Relaxed surfaces of ZnTi6N4 (R-3m)

Miller indices refer to the conventional cell with roughly a = 3.0 Å, c = 48.3 Å. A slab's termination, or an adsorbate's site, needn't be the most stable one. Unless it was free, the lattice is the bulk crystal's, which may come from another functional.

A (0001) slab (4 N, 6 Ti and 1 Zn atoms), relaxed in RPBE with the first 6 atoms held:
11
Lattice="3.0398 0 0 -1.5199 2.6326 0 0 0 28.8575" pbc="T T F"
N 0 1.755 10.681
Ti 0 0 11.94
N 1.52 0.878 13.206
Ti 0 1.755 14.327
Ti 0 0 16.77
N 1.52 0.878 17.891
Zn 0 0 7.421
Ti 1.52 0.878 9.591
Ti 0 1.755 19.161
N 0 0 20.429
Ti 1.52 0.878 21.492

A (0001) slab with CO added as an adsorbate (1 C, 12 N, 1 O, 18 Ti and 3 Zn atoms), relaxed in RPBE with the first 24 atoms held:
35
Lattice="0 5.2652 0 -4.5598 2.6326 0 0 0 28.8575" pbc="T T F"
Zn 0 0 6.171
Zn -1.52 2.633 6.171
Zn -3.04 5.265 6.171
Ti -1.52 0.878 8.341
Ti -3.04 3.51 8.341
Ti 0 3.51 8.341
N -3.04 1.755 9.431
N 0 1.755 9.431
N -1.52 4.388 9.431
Ti 0 0 10.69
Ti -1.52 2.633 10.69
Ti -3.04 5.265 10.69
N -1.52 0.878 11.956
N -3.04 3.51 11.956
N 0 3.51 11.956
Ti -3.04 1.755 13.077
Ti 0 1.755 13.077
Ti -1.52 4.388 13.077
Ti 0 0 15.52
Ti -1.52 2.633 15.52
Ti -3.04 5.265 15.52
N -1.52 0.878 16.641
N -3.04 3.51 16.641
N 0 3.51 16.641
Ti -4.558 4.391 17.904
Ti -1.516 4.388 17.904
Ti -3.055 7.011 17.874
N -4.547 2.631 19.166
N -1.523 2.631 19.155
N -3.035 5.277 19.166
Ti -1.564 0.933 20.301
Ti -3.013 3.444 20.301
Ti -4.435 6.215 20.366
C -3.114 6.977 21.596
O -2.001 2.355 21.939

A (0001) slab with CO added as an adsorbate (1 C, 12 N, 1 O, 18 Ti and 3 Zn atoms), relaxed in RPBE with the first 24 atoms held:
35
Lattice="0 5.2652 0 -4.5598 2.6326 0 0 0 28.8575" pbc="T T F"
Zn 0 0 6.171
Zn -1.52 2.633 6.171
Zn -3.04 5.265 6.171
Ti -1.52 0.878 8.341
Ti -3.04 3.51 8.341
Ti 0 3.51 8.341
N -3.04 1.755 9.431
N 0 1.755 9.431
N -1.52 4.388 9.431
Ti 0 0 10.69
Ti -1.52 2.633 10.69
Ti -3.04 5.265 10.69
N -1.52 0.878 11.956
N -3.04 3.51 11.956
N 0 3.51 11.956
Ti -3.04 1.755 13.077
Ti 0 1.755 13.077
Ti -1.52 4.388 13.077
Ti 0 0 15.52
Ti -1.52 2.633 15.52
Ti -3.04 5.265 15.52
N -1.52 0.878 16.641
N -3.04 3.51 16.641
N 0 3.51 16.641
Ti 0 1.797 17.935
Ti -1.52 4.371 17.909
Ti -3.04 7.004 17.909
N 0 0.002 19.047
N -1.508 2.628 19.22
N -3.052 5.261 19.22
Ti -3.095 3.444 20.229
Ti -1.465 6.077 20.229
Ti 0 3.623 20.382
C 0 5.128 21.662
O 0 1.186 21.84
